Relaxed crystal structures

Al5BiP4 (R-3m), relaxed in r2SCAN+rVV10:
{"group": "R-3m", "cell": {"a": 3.614, "c": 47.491}, "sites": [["Al", "3a", 0, 0, 0], ["Al", "6c", 0, 0, 0.0597], ["Al", "6c", 0, 0, 0.1196], ["Bi", "3b", 0, 0, 0.5], ["P", "6c", 0, 0, 0.2402], ["P", "6c", 0, 0, 0.3641]]}

Al5BiP4 (I-4), relaxed in r2SCAN+rVV10:
{"group": "I-4", "cell": {"a": 8.886, "c": 5.632}, "sites": [["Bi", "2a", 0, 0, 0], ["Al", "2c", 0, 0.5, 0.25], ["Al", "8g", 0.2166, 0.8906, 0.2792], ["P", "8g", 0.1932, 0.4004, -0.0009]]}

Al5BiP4 (Amm2), relaxed in r2SCAN+rVV10:
{"group": "Amm2", "cell": {"a": 3.885, "b": 3.879, "c": 224.816}, "sites": [["Al", "2a", 0, 0, 0], ["Al", "2b", 0.5, 0.5, 0.0122], ["Al", "2a", 0, 0, 0.0243], ["Al", "2b", 0.5, 0.5, 0.0364], ["Al", "2a", 0, 0, 0.0485], ["Al", "2b", 0.5, 0.5, 0.0606], ["Al", "2a", 0, 0, 0.0727], ["Al", "2b", 0.5, 0.5, 0.0849], ["Al", "2a", 0, 0, 0.097], ["Al", "2b", 0.5, 0.5, 0.1091], ["Al", "2a", 0, 0, 0.1212], ["Al", "2b", 0.5, 0.5, 0.1333], ["Al", "2a", 0, 0, 0.1454], ["Al", "2b", 0.5, 0.5, 0.1576], ["Al", "2a", 0, 0, 0.1697], ["Al", "2b", 0.5, 0.5, 0.1818], ["Al", "2a", 0, 0, 0.1939], ["Al", "2b", 0.5, 0.5, 0.206], ["Al", "2a", 0, 0, 0.2182], ["Al", "2b", 0.5, 0.5, 0.2303], ["Al", "2a", 0, 0, 0.2424], ["Al", "2b", 0.5, 0.5, 0.2545], ["Al", "2a", 0, 0, 0.2666], ["Al", "2b", 0.5, 0.5, 0.2787], ["Al", "2a", 0, 0, 0.2909], ["Al", "2b", 0.5, 0.5, 0.303], ["Al", "2a", 0, 0, 0.3151], ["Al", "2b", 0.5, 0.5, 0.3272], ["Al", "2a", 0, 0, 0.3393], ["Al", "2b", 0.5, 0.5, 0.3514], ["Al", "2a", 0, 0, 0.3636], ["Al", "2b", 0.5, 0.5, 0.3756], ["Al", "2a", 0, 0, 0.3893], ["Al", "2b", 0.5, 0.5, 0.3907], ["Al", "2a", 0, 0.5, 0.3989], ["Al", "2b", 0.5, 0, 0.3992], ["Al", "2a", 0, 0, 0.408], ["Al", "2b", 0.5, 0.5, 0.4083], ["Al", "2a", 0, 0.5, 0.4172], ["Al", "2b", 0.5, 0, 0.4173], ["Bi", "2a", 0, 0, 0.4272], ["Bi", "2b", 0.5, 0.5, 0.4372], ["Bi", "2a", 0, 0, 0.4454], ["Bi", "2b", 0.5, 0.5, 0.4546], ["Bi", "2a", 0, 0, 0.4633], ["Bi", "2b", 0.5, 0.5, 0.4727], ["Bi", "2a", 0, 0, 0.4806], ["Bi", "2b", 0.5, 0.5, 0.4909], ["P", "2a", 0, 0.5, 0.0061], ["P", "2b", 0.5, 0, 0.0182], ["P", "2a", 0, 0.5, 0.0303], ["P", "2b", 0.5, 0, 0.0425], ["P", "2a", 0, 0.5, 0.0546], ["P", "2b", 0.5, 0, 0.0667], ["P", "2a", 0, 0.5, 0.0788], ["P", "2b", 0.5, 0, 0.0909], ["P", "2a", 0, 0.5, 0.103], ["P", "2b", 0.5, 0, 0.1152], ["P", "2a", 0, 0.5, 0.1273], ["P", "2b", 0.5, 0, 0.1394], ["P", "2a", 0, 0.5, 0.1515], ["P", "2b", 0.5, 0, 0.1636], ["P", "2a", 0, 0.5, 0.1758], ["P", "2b", 0.5, 0, 0.1879], ["P", "2a", 0, 0.5, 0.2], ["P", "2b", 0.5, 0, 0.2121], ["P", "2a", 0, 0.5, 0.2242], ["P", "2b", 0.5, 0, 0.2363], ["P", "2a", 0, 0.5, 0.2485], ["P", "2b", 0.5, 0, 0.2606], ["P", "2a", 0, 0.5, 0.2727], ["P", "2b", 0.5, 0, 0.2848], ["P", "2a", 0, 0.5, 0.2969], ["P", "2b", 0.5, 0, 0.309], ["P", "2a", 0, 0.5, 0.3212], ["P", "2b", 0.5, 0, 0.3333], ["P", "2a", 0, 0.5, 0.3454], ["P", "2b", 0.5, 0, 0.3575], ["P", "2a", 0, 0.5, 0.3696], ["P", "2b", 0.5, 0, 0.3821]]}

Al5BiP4 (Cm), relaxed in r2SCAN+rVV10:
{"group": "Cm", "cell": {"a": 227.586, "b": 3.885, "c": 3.882, "beta": 90.11}, "sites": [["Al", "2a", 0, 0, 0], ["Al", "2a", 0.0084, 0, 0.4996], ["Al", "2a", 0.0174, 0, 0.0001], ["Al", "2a", 0.0262, 0, 0.5029], ["Al", "2a", 0.1141, 0, 0.5373], ["Al", "2a", 0.1381, 0, 0.5409], ["Al", "2a", 0.162, 0, 0.5437], ["Al", "2a", 0.186, 0, 0.5466], ["Al", "2a", 0.2099, 0, 0.5494], ["Al", "2a", 0.2338, 0, 0.5523], ["Al", "2a", 0.2578, 0, 0.5552], ["Al", "2a", 0.2817, 0, 0.5581], ["Al", "2a", 0.3056, 0, 0.561], ["Al", "2a", 0.3296, 0, 0.5639], ["Al", "2a", 0.3535, 0, 0.5667], ["Al", "2a", 0.3774, 0, 0.5696], ["Al", "2a", 0.4014, 0, 0.5724], ["Al", "2a", 0.4253, 0, 0.5753], ["Al", "2a", 0.4492, 0, 0.5781], ["Al", "2a", 0.4732, 0, 0.5812], ["Al", "2a", 0.4985, 0, 0.4946], ["Al", "2a", 0.5081, 0, 0.9962], ["Al", "2a", 0.517, 0, 0.5015], ["Al", "2a", 0.5262, 0, 0.0022], ["Al", "2a", 0.6261, 0, 0.0394], ["Al", "2a", 0.65, 0, 0.0423], ["Al", "2a", 0.674, 0, 0.0451], ["Al", "2a", 0.6979, 0, 0.048], ["Al", "2a", 0.7219, 0, 0.0509], ["Al", "2a", 0.7458, 0, 0.0538], ["Al", "2a", 0.7697, 0, 0.0567], ["Al", "2a", 0.7937, 0, 0.0595], ["Al", "2a", 0.8176, 0, 0.0624], ["Al", "2a", 0.8415, 0, 0.0653], ["Al", "2a", 0.8655, 0, 0.0681], ["Al", "2a", 0.8894, 0, 0.071], ["Al", "2a", 0.9133, 0, 0.0739], ["Al", "2a", 0.9373, 0, 0.0767], ["Al", "2a", 0.9612, 0, 0.0796], ["Al", "2a", 0.9851, 0, 0.0774], ["Bi", "2a", 0.047, 0, 0.9907], ["Bi", "2a", 0.0665, 0, 0.5754], ["Bi", "2a", 0.0933, 0, 0.0662], ["Bi", "2a", 0.5358, 0, 0.5037], ["Bi", "2a", 0.5541, 0, 0.4949], ["Bi", "2a", 0.5735, 0, 0.0836], ["Bi", "2a", 0.5862, 0, 0.5616], ["Bi", "2a", 0.6052, 0, 0.5447], ["P", "2a", 0.1201, 0, 0.0383], ["P", "2a", 0.1441, 0, 0.0416], ["P", "2a", 0.168, 0, 0.0444], ["P", "2a", 0.1919, 0, 0.0473], ["P", "2a", 0.2159, 0, 0.0501], ["P", "2a", 0.2398, 0, 0.053], ["P", "2a", 0.2637, 0, 0.0559], ["P", "2a", 0.2877, 0, 0.0588], ["P", "2a", 0.3116, 0, 0.0617], ["P", "2a", 0.3356, 0, 0.0646], ["P", "2a", 0.3595, 0, 0.0674], ["P", "2a", 0.3834, 0, 0.0703], ["P", "2a", 0.4074, 0, 0.0731], ["P", "2a", 0.4313, 0, 0.076], ["P", "2a", 0.4552, 0, 0.0788], ["P", "2a", 0.4792, 0, 0.082], ["P", "2a", 0.6321, 0, 0.5401], ["P", "2a", 0.656, 0, 0.543], ["P", "2a", 0.68, 0, 0.5459], ["P", "2a", 0.7039, 0, 0.5487], ["P", "2a", 0.7278, 0, 0.5516], ["P", "2a", 0.7518, 0, 0.5545], ["P", "2a", 0.7757, 0, 0.5574], ["P", "2a", 0.7996, 0, 0.5603], ["P", "2a", 0.8236, 0, 0.5631], ["P", "2a", 0.8475, 0, 0.566], ["P", "2a", 0.8715, 0, 0.5688], ["P", "2a", 0.8954, 0, 0.5717], ["P", "2a", 0.9193, 0, 0.5746], ["P", "2a", 0.9433, 0, 0.5774], ["P", "2a", 0.9672, 0, 0.5803], ["P", "2a", 0.9914, 0, 0.5796]]}

Al5BiP4 (Pm), relaxed in r2SCAN+rVV10:
{"group": "Pm", "cell": {"a": 5.484, "b": 3.889, "c": 80.621, "beta": 89.94}, "sites": [["Al", "1a", 0, 0, 0], ["Al", "1b", 0.5056, 0.5, 0.024], ["Al", "1a", 0.0032, 0, 0.0477], ["Al", "1b", 0.5023, 0.5, 0.0717], ["Al", "1a", 0.0018, 0, 0.0956], ["Al", "1b", 0.5015, 0.5, 0.1195], ["Al", "1a", 0.0011, 0, 0.1434], ["Al", "1b", 0.5008, 0.5, 0.1674], ["Al", "1a", 0.0004, 0, 0.1913], ["Al", "1b", 0.5001, 0.5, 0.2152], ["Al", "1a", -0.0003, 0, 0.2392], ["Al", "1b", 0.4993, 0.5, 0.2631], ["Al", "1a", -0.001, 0, 0.287], ["Al", "1b", 0.4986, 0.5, 0.3109], ["Al", "1a", -0.0017, 0, 0.3349], ["Al", "1b", 0.4979, 0.5, 0.3588], ["Al", "1a", -0.0024, 0, 0.3827], ["Al", "1b", 0.4972, 0.5, 0.4067], ["Al", "1a", -0.0031, 0, 0.4306], ["Al", "1b", 0.4965, 0.5, 0.4545], ["Al", "1a", -0.0038, 0, 0.4785], ["Al", "1b", 0.4958, 0.5, 0.5024], ["Al", "1a", -0.0045, 0, 0.5263], ["Al", "1b", 0.4951, 0.5, 0.5503], ["Al", "1a", -0.0052, 0, 0.5742], ["Al", "1b", 0.4944, 0.5, 0.5981], ["Al", "1a", -0.0059, 0, 0.622], ["Al", "1b", 0.4936, 0.5, 0.6461], ["Al", "1a", -0.0064, 0, 0.6697], ["Al", "1b", 0.4937, 0.5, 0.6941], ["Al", "1a", -0.0021, 0, 0.717], ["Al", "1b", 0.4807, 0.5, 0.7427], ["Al", "1a", 0.8494, 0, 0.7678], ["Al", "1a", 0.3336, 0, 0.7682], ["Al", "1b", 0.0768, 0.5, 0.7853], ["Al", "1b", 0.5841, 0.5, 0.7846], ["Al", "1a", 0.8266, 0, 0.8041], ["Al", "1a", 0.3279, 0, 0.8032], ["Al", "1b", 0.079, 0.5, 0.8211], ["Al", "1b", 0.5708, 0.5, 0.8209], ["Bi", "1a", 0.8137, 0, 0.8451], ["Bi", "1b", 0.3155, 0.5, 0.8531], ["Bi", "1b", 0.8226, 0.5, 0.8867], ["Bi", "1a", 0.37, 0, 0.8914], ["Bi", "1b", 0.8686, 0.5, 0.9245], ["Bi", "1a", 0.2982, 0, 0.9289], ["Bi", "1b", 0.4047, 0.5, 0.9693], ["Bi", "1a", 0.8219, 0, 0.9676], ["P", "1b", 0.2468, 0.5, 0.0007], ["P", "1a", 0.7502, 0, 0.0239], ["P", "1b", 0.2511, 0.5, 0.0477], ["P", "1a", 0.7511, 0, 0.0716], ["P", "1b", 0.2506, 0.5, 0.0956], ["P", "1a", 0.7503, 0, 0.1195], ["P", "1b", 0.25, 0.5, 0.1434], ["P", "1a", 0.7496, 0, 0.1674], ["P", "1b", 0.2493, 0.5, 0.1913], ["P", "1a", 0.7489, 0, 0.2152], ["P", "1b", 0.2486, 0.5, 0.2392], ["P", "1a", 0.7482, 0, 0.2631], ["P", "1b", 0.2479, 0.5, 0.287], ["P", "1a", 0.7475, 0, 0.3109], ["P", "1b", 0.2471, 0.5, 0.3349], ["P", "1a", 0.7468, 0, 0.3588], ["P", "1b", 0.2464, 0.5, 0.3827], ["P", "1a", 0.7461, 0, 0.4067], ["P", "1b", 0.2457, 0.5, 0.4306], ["P", "1a", 0.7454, 0, 0.4545], ["P", "1b", 0.245, 0.5, 0.4785], ["P", "1a", 0.7447, 0, 0.5024], ["P", "1b", 0.2443, 0.5, 0.5263], ["P", "1a", 0.744, 0, 0.5502], ["P", "1b", 0.2436, 0.5, 0.5742], ["P", "1a", 0.7432, 0, 0.5981], ["P", "1b", 0.243, 0.5, 0.6221], ["P", "1a", 0.7424, 0, 0.6459], ["P", "1b", 0.2425, 0.5, 0.6701], ["P", "1a", 0.7412, 0, 0.6936], ["P", "1b", 0.2405, 0.5, 0.7181], ["P", "1a", 0.7314, 0, 0.7399]]}

Al5BiP4 (R-3m), relaxed in r2SCAN+rVV10:
{"group": "R-3m", "cell": {"a": 3.883, "c": 103.917}, "sites": [["Al", "6c", 0, 0, 0.0126], ["Al", "6c", 0, 0, 0.3761], ["Al", "6c", 0, 0, 0.7397], ["Al", "6c", 0, 0, 0.1034], ["Al", "6c", 0, 0, 0.4669], ["Bi", "6c", 0, 0, 0.8158], ["P", "6c", 0, 0, 0.3534], ["P", "6c", 0, 0, 0.7171], ["P", "6c", 0, 0, 0.0807], ["P", "6c", 0, 0, 0.4444]]}

Al5BiP4 (R-3m), no spin, relaxed in r2SCAN+rVV10:
{"group": "R-3m", "cell": {"a": 3.882, "c": 105.427}, "sites": [["Al", "6c", 0, 0, 0.0124], ["Al", "6c", 0, 0, 0.7088], ["Al", "6c", 0, 0, 0.4054], ["Al", "6c", 0, 0, 0.1019], ["Al", "6c", 0, 0, 0.7983], ["Bi", "6c", 0, 0, 0.4803], ["P", "6c", 0, 0, 0.6865], ["P", "6c", 0, 0, 0.383], ["P", "6c", 0, 0, 0.0796], ["P", "6c", 0, 0, 0.7761]]}

Al5BiP4 (P21), relaxed in r2SCAN+rVV10:
{"group": "P2_1", "cell": {"a": 10.494, "b": 6.529, "c": 6.867, "beta": 109.05}, "sites": [["Bi", "2a", 0.1993, 0.375, 0.9363], ["P", "2a", 0.407, 0.3805, 0.5387], ["P", "2a", 0.6041, 0.3777, 0.1374], ["P", "2a", 0.7895, 0.3787, 0.7151], ["P", "2a", 0.0014, 0.3769, 0.3368], ["Al", "2a", 0.1967, 0.963, 0.9398], ["Al", "2a", 0.4044, 0.0114, 0.5426], ["Al", "2a", 0.5787, 0.0142, 0.1339], ["Al", "2a", 0.7965, 0.0152, 0.6944], ["Al", "2a", 0.0215, 0.0139, 0.3576]]}

Al5BiP4 (Cmc21), relaxed in r2SCAN+rVV10:
{"group": "Cmc2_1", "cell": {"a": 19.904, "b": 6.859, "c": 6.52}, "sites": [["Bi", "4a", 0, 0.3257, 0.39], ["P", "8b", 0.205, 0.3375, 0.3962], ["P", "8b", 0.3931, 0.3383, 0.393], ["Al", "4a", 0, 0.2924, 0.9811], ["Al", "8b", 0.2004, 0.3367, 0.0263], ["Al", "8b", 0.3869, 0.3426, 0.0291]]}

Al5BiP4 (Cc), relaxed in r2SCAN+rVV10:
{"group": "Cc", "cell": {"a": 19.843, "b": 6.867, "c": 10.283, "beta": 140.56}, "sites": [["Bi", "4a", 0, 0.3335, 0], ["P", "4a", 0.2001, 0.3267, -0.0052], ["P", "4a", 0.3929, 0.3392, -0.0135], ["P", "4a", 0.6048, 0.3382, 0.0097], ["P", "4a", 0.7995, 0.3265, 0.004], ["Al", "4a", 0.839, 0.3383, 0.5927], ["Al", "4a", 0.0507, 0.2993, 0.6318], ["Al", "4a", 0.245, 0.3425, 0.6156], ["Al", "4a", 0.4475, 0.3479, 0.6423], ["Al", "4a", 0.6672, 0.3405, 0.6421]]}

Al5BiP4 (P1), no spin, relaxed in r2SCAN+rVV10:
{"group": "P1", "cell": {"a": 10.498, "b": 6.87, "c": 7.642, "alpha": 89.88, "beta": 119.42, "gamma": 109.08}, "sites": [["Bi", "1a", 0, 0.3333, 0], ["Bi", "1a", 0.7937, 0.563, 0.4812], ["P", "1a", 0.3928, 0.5318, -0.0259], ["P", "1a", 0.7914, 0.7364, -0.0135], ["P", "1a", 0.2066, 0.9423, 0], ["P", "1a", 0.5858, 0.1205, -0.0166], ["P", "1a", 0.2027, 0.7756, 0.4923], ["P", "1a", 0.5825, 0.9516, 0.478], ["P", "1a", -0.0013, 0.1587, 0.4907], ["P", "1a", 0.3956, 0.3632, 0.5001], ["Al", "1a", 0.8345, 0.2126, 0.596], ["Al", "1a", 0.2369, 0.4578, 0.6039], ["Al", "1a", 0.6323, 0.661, 0.6238], ["Al", "1a", 0.0725, 0.8803, 0.6338], ["Al", "1a", 0.4489, 0.0573, 0.6157], ["Al", "1a", 0.6303, 0.4796, 0.0741], ["Al", "1a", 0.0494, 0.7283, 0.1246], ["Al", "1a", 0.4415, 0.8801, 0.11], ["Al", "1a", 0.8293, 0.0694, 0.1284], ["Al", "1a", 0.2771, 0.2971, 0.1338]]}

Al5BiP4 (Pna21), relaxed in r2SCAN+rVV10:
{"group": "Pna2_1", "cell": {"a": 6.868, "b": 19.834, "c": 6.529}, "sites": [["Bi", "4a", 0.1625, 0.0995, 0.375], ["P", "4a", 0.1615, 0.3011, 0.3783], ["P", "4a", 0.1641, 0.5028, 0.3761], ["P", "4a", 0.1675, 0.7026, 0.3789], ["P", "4a", 0.1804, 0.8946, 0.3776], ["Al", "4a", 0.158, 0.102, 0.9632], ["Al", "4a", 0.1592, 0.2976, 0.0099], ["Al", "4a", 0.1534, 0.4892, 0.0137], ["Al", "4a", 0.1556, 0.7105, 0.014], ["Al", "4a", 0.2047, 0.9018, 0.0143]]}

Al5BiP4 (Pmm2), relaxed in r2SCAN+rVV10:
{"group": "Pmm2", "cell": {"a": 3.882, "b": 3.893, "c": 113.114}, "sites": [["Al", "1a", 0, 0, 0], ["Al", "1a", 0, 0, 0.0357], ["Al", "1a", 0, 0, 0.0716], ["Al", "1a", 0, 0, 0.1201], ["Al", "1a", 0, 0, 0.1682], ["Al", "1a", 0, 0, 0.2163], ["Al", "1a", 0, 0, 0.2644], ["Al", "1a", 0, 0, 0.3125], ["Al", "1a", 0, 0, 0.3606], ["Al", "1a", 0, 0, 0.4087], ["Al", "1a", 0, 0, 0.4568], ["Al", "1a", 0, 0, 0.5049], ["Al", "1a", 0, 0, 0.553], ["Al", "1a", 0, 0, 0.6011], ["Al", "1a", 0, 0, 0.6492], ["Al", "1a", 0, 0, 0.6973], ["Al", "1a", 0, 0, 0.7454], ["Al", "1a", 0, 0, 0.7935], ["Al", "1b", 0, 0.5, 0.0183], ["Al", "1b", 0, 0.5, 0.0546], ["Al", "1c", 0.5, 0, 0.0177], ["Al", "1c", 0.5, 0, 0.0533], ["Al", "1d", 0.5, 0.5, 0.0002], ["Al", "1d", 0.5, 0.5, 0.0361], ["Al", "1d", 0.5, 0.5, 0.0961], ["Al", "1d", 0.5, 0.5, 0.1442], ["Al", "1d", 0.5, 0.5, 0.1923], ["Al", "1d", 0.5, 0.5, 0.2404], ["Al", "1d", 0.5, 0.5, 0.2885], ["Al", "1d", 0.5, 0.5, 0.3366], ["Al", "1d", 0.5, 0.5, 0.3847], ["Al", "1d", 0.5, 0.5, 0.4328], ["Al", "1d", 0.5, 0.5, 0.4809], ["Al", "1d", 0.5, 0.5, 0.529], ["Al", "1d", 0.5, 0.5, 0.5771], ["Al", "1d", 0.5, 0.5, 0.6252], ["Al", "1d", 0.5, 0.5, 0.6733], ["Al", "1d", 0.5, 0.5, 0.7214], ["Al", "1d", 0.5, 0.5, 0.7695], ["Al", "1d", 0.5, 0.5, 0.8176], ["Bi", "1a", 0, 0, 0.8457], ["Bi", "1a", 0, 0, 0.882], ["Bi", "1a", 0, 0, 0.9196], ["Bi", "1b", 0, 0.5, 0.9442], ["Bi", "1b", 0, 0.5, 0.981], ["Bi", "1c", 0.5, 0, 0.9583], ["Bi", "1d", 0.5, 0.5, 0.8674], ["Bi", "1d", 0.5, 0.5, 0.905], ["P", "1b", 0, 0.5, 0.1081], ["P", "1b", 0, 0.5, 0.1562], ["P", "1b", 0, 0.5, 0.2043], ["P", "1b", 0, 0.5, 0.2524], ["P", "1b", 0, 0.5, 0.3005], ["P", "1b", 0, 0.5, 0.3486], ["P", "1b", 0, 0.5, 0.3967], ["P", "1b", 0, 0.5, 0.4448], ["P", "1b", 0, 0.5, 0.4929], ["P", "1b", 0, 0.5, 0.541], ["P", "1b", 0, 0.5, 0.5891], ["P", "1b", 0, 0.5, 0.6372], ["P", "1b", 0, 0.5, 0.6853], ["P", "1b", 0, 0.5, 0.7334], ["P", "1b", 0, 0.5, 0.7815], ["P", "1b", 0, 0.5, 0.8295], ["P", "1c", 0.5, 0, 0.084], ["P", "1c", 0.5, 0, 0.1322], ["P", "1c", 0.5, 0, 0.1803], ["P", "1c", 0.5, 0, 0.2284], ["P", "1c", 0.5, 0, 0.2765], ["P", "1c", 0.5, 0, 0.3246], ["P", "1c", 0.5, 0, 0.3727], ["P", "1c", 0.5, 0, 0.4208], ["P", "1c", 0.5, 0, 0.4689], ["P", "1c", 0.5, 0, 0.517], ["P", "1c", 0.5, 0, 0.5651], ["P", "1c", 0.5, 0, 0.6132], ["P", "1c", 0.5, 0, 0.6613], ["P", "1c", 0.5, 0, 0.7094], ["P", "1c", 0.5, 0, 0.7575], ["P", "1c", 0.5, 0, 0.8056]]}

Al5BiP4 (Pmm2), relaxed in r2SCAN+rVV10:
{"group": "Pmm2", "cell": {"a": 3.87, "b": 3.88, "c": 114.972}, "sites": [["Al", "1a", 0, 0, 0], ["Al", "1a", 0, 0, 0.0354], ["Al", "1a", 0, 0, 0.0708], ["Al", "1a", 0, 0, 0.1188], ["Al", "1a", 0, 0, 0.1663], ["Al", "1a", 0, 0, 0.2138], ["Al", "1a", 0, 0, 0.2613], ["Al", "1a", 0, 0, 0.3087], ["Al", "1a", 0, 0, 0.3562], ["Al", "1a", 0, 0, 0.4037], ["Al", "1a", 0, 0, 0.4512], ["Al", "1a", 0, 0, 0.4986], ["Al", "1a", 0, 0, 0.5461], ["Al", "1a", 0, 0, 0.5936], ["Al", "1a", 0, 0, 0.6411], ["Al", "1a", 0, 0, 0.6886], ["Al", "1a", 0, 0, 0.736], ["Al", "1a", 0, 0, 0.7835], ["Al", "1a", 0, 0, 0.831], ["Al", "1b", 0, 0.5, 0.0173], ["Al", "1b", 0, 0.5, 0.0527], ["Al", "1c", 0.5, 0, 0.0175], ["Al", "1c", 0.5, 0, 0.0539], ["Al", "1d", 0.5, 0.5, 0.0353], ["Al", "1d", 0.5, 0.5, 0.0951], ["Al", "1d", 0.5, 0.5, 0.1426], ["Al", "1d", 0.5, 0.5, 0.19], ["Al", "1d", 0.5, 0.5, 0.2375], ["Al", "1d", 0.5, 0.5, 0.285], ["Al", "1d", 0.5, 0.5, 0.3325], ["Al", "1d", 0.5, 0.5, 0.3799], ["Al", "1d", 0.5, 0.5, 0.4274], ["Al", "1d", 0.5, 0.5, 0.4749], ["Al", "1d", 0.5, 0.5, 0.5224], ["Al", "1d", 0.5, 0.5, 0.5699], ["Al", "1d", 0.5, 0.5, 0.6173], ["Al", "1d", 0.5, 0.5, 0.6648], ["Al", "1d", 0.5, 0.5, 0.7123], ["Al", "1d", 0.5, 0.5, 0.7598], ["Al", "1d", 0.5, 0.5, 0.8073], ["Bi", "1a", 0, 0, 0.9121], ["Bi", "1b", 0, 0.5, 0.8488], ["Bi", "1b", 0, 0.5, 0.887], ["Bi", "1b", 0, 0.5, 0.9511], ["Bi", "1c", 0.5, 0, 0.8729], ["Bi", "1c", 0.5, 0, 0.965], ["Bi", "1d", 0.5, 0.5, 0.9261], ["Bi", "1d", 0.5, 0.5, 0.9894], ["P", "1b", 0, 0.5, 0.0832], ["P", "1b", 0, 0.5, 0.1307], ["P", "1b", 0, 0.5, 0.1781], ["P", "1b", 0, 0.5, 0.2256], ["P", "1b", 0, 0.5, 0.2731], ["P", "1b", 0, 0.5, 0.3206], ["P", "1b", 0, 0.5, 0.3681], ["P", "1b", 0, 0.5, 0.4155], ["P", "1b", 0, 0.5, 0.463], ["P", "1b", 0, 0.5, 0.5105], ["P", "1b", 0, 0.5, 0.558], ["P", "1b", 0, 0.5, 0.6055], ["P", "1b", 0, 0.5, 0.6529], ["P", "1b", 0, 0.5, 0.7004], ["P", "1b", 0, 0.5, 0.7479], ["P", "1b", 0, 0.5, 0.7954], ["P", "1c", 0.5, 0, 0.1069], ["P", "1c", 0.5, 0, 0.1544], ["P", "1c", 0.5, 0, 0.2019], ["P", "1c", 0.5, 0, 0.2494], ["P", "1c", 0.5, 0, 0.2968], ["P", "1c", 0.5, 0, 0.3443], ["P", "1c", 0.5, 0, 0.3918], ["P", "1c", 0.5, 0, 0.4393], ["P", "1c", 0.5, 0, 0.4868], ["P", "1c", 0.5, 0, 0.5342], ["P", "1c", 0.5, 0, 0.5817], ["P", "1c", 0.5, 0, 0.6292], ["P", "1c", 0.5, 0, 0.6767], ["P", "1c", 0.5, 0, 0.7242], ["P", "1c", 0.5, 0, 0.7716], ["P", "1c", 0.5, 0, 0.8192]]}

Al5BiP4 (Pmm2), no spin, relaxed in r2SCAN+rVV10:
{"group": "Pmm2", "cell": {"a": 3.854, "b": 3.868, "c": 58.206}, "sites": [["Al", "1a", 0, 0, 0], ["Al", "1b", 0, 0.5, 0.0328], ["Al", "1c", 0.5, 0, 0.036], ["Al", "1a", 0, 0, 0.0698], ["Al", "1d", 0.5, 0.5, 0.1176], ["Al", "1a", 0, 0, 0.1646], ["Al", "1d", 0.5, 0.5, 0.2117], ["Al", "1a", 0, 0, 0.2587], ["Al", "1d", 0.5, 0.5, 0.3058], ["Al", "1a", 0, 0, 0.3529], ["Al", "1d", 0.5, 0.5, 0.3999], ["Al", "1a", 0, 0, 0.447], ["Al", "1d", 0.5, 0.5, 0.494], ["Al", "1a", 0, 0, 0.5411], ["Al", "1d", 0.5, 0.5, 0.5882], ["Al", "1a", 0, 0, 0.6352], ["Al", "1d", 0.5, 0.5, 0.6823], ["Al", "1a", 0, 0, 0.7293], ["Al", "1d", 0.5, 0.5, 0.7764], ["Al", "1a", 0, 0, 0.8235], ["Bi", "1b", 0, 0.5, 0.8585], ["Bi", "1c", 0.5, 0, 0.9023], ["Bi", "1b", 0, 0.5, 0.9309], ["Bi", "1d", 0.5, 0.5, 0.978], ["P", "1b", 0, 0.5, 0.094], ["P", "1c", 0.5, 0, 0.1411], ["P", "1b", 0, 0.5, 0.1881], ["P", "1c", 0.5, 0, 0.2352], ["P", "1b", 0, 0.5, 0.2822], ["P", "1c", 0.5, 0, 0.3293], ["P", "1b", 0, 0.5, 0.3763], ["P", "1c", 0.5, 0, 0.4234], ["P", "1b", 0, 0.5, 0.4705], ["P", "1c", 0.5, 0, 0.5175], ["P", "1b", 0, 0.5, 0.5646], ["P", "1c", 0.5, 0, 0.6116], ["P", "1b", 0, 0.5, 0.6587], ["P", "1c", 0.5, 0, 0.7057], ["P", "1b", 0, 0.5, 0.7528], ["P", "1c", 0.5, 0, 0.8]]}

Al5BiP4 (P21), relaxed in r2SCAN:
{"group": "P2_1", "cell": {"a": 10.522, "b": 6.54, "c": 6.882, "beta": 109.06}, "sites": [["Bi", "2a", 0.1993, 0.375, 0.9363], ["P", "2a", 0.407, 0.3805, 0.5389], ["P", "2a", 0.6039, 0.3777, 0.1373], ["P", "2a", 0.7896, 0.3785, 0.7152], ["P", "2a", 0.0014, 0.3767, 0.3368], ["Al", "2a", 0.1969, 0.9629, 0.9397], ["Al", "2a", 0.4044, 0.011, 0.5424], ["Al", "2a", 0.5789, 0.0141, 0.1339], ["Al", "2a", 0.7965, 0.0149, 0.6943], ["Al", "2a", 0.0215, 0.0134, 0.3576]]}

Al5BiP4 (Pca21), relaxed in r2SCAN+rVV10:
{"group": "Pca2_1", "cell": {"a": 6.667, "b": 41.527, "c": 6.363}, "sites": [["Al", "4a", 0.0007, 0.0987, 0], ["Al", "4a", 0.083, 0.2908, 0.0487], ["Al", "4a", 0.0833, 0.3838, 0.0487], ["Al", "4a", 0.0833, 0.4768, 0.0488], ["Al", "4a", 0.0833, 0.5697, 0.0488], ["Al", "4a", 0.0832, 0.6627, 0.0487], ["Al", "4a", 0.083, 0.7556, 0.0489], ["Al", "4a", 0.0829, 0.198, 0.0497], ["Al", "4a", 0.0816, 0.8479, 0.046], ["Al", "4a", 0.2127, 0.9363, 0.2231], ["Bi", "4a", 0.0816, 0.0921, 0.4412], ["Bi", "4a", 0.229, 0.0024, 0.2037], ["P", "4a", 0.0866, 0.8476, 0.4189], ["P", "4a", 0.086, 0.1982, 0.4216], ["P", "4a", 0.0833, 0.2909, 0.4226], ["P", "4a", 0.083, 0.3838, 0.4227], ["P", "4a", 0.083, 0.4768, 0.4227], ["P", "4a", 0.083, 0.5697, 0.4227], ["P", "4a", 0.0831, 0.6627, 0.4226], ["P", "4a", 0.0838, 0.7557, 0.4226]]}
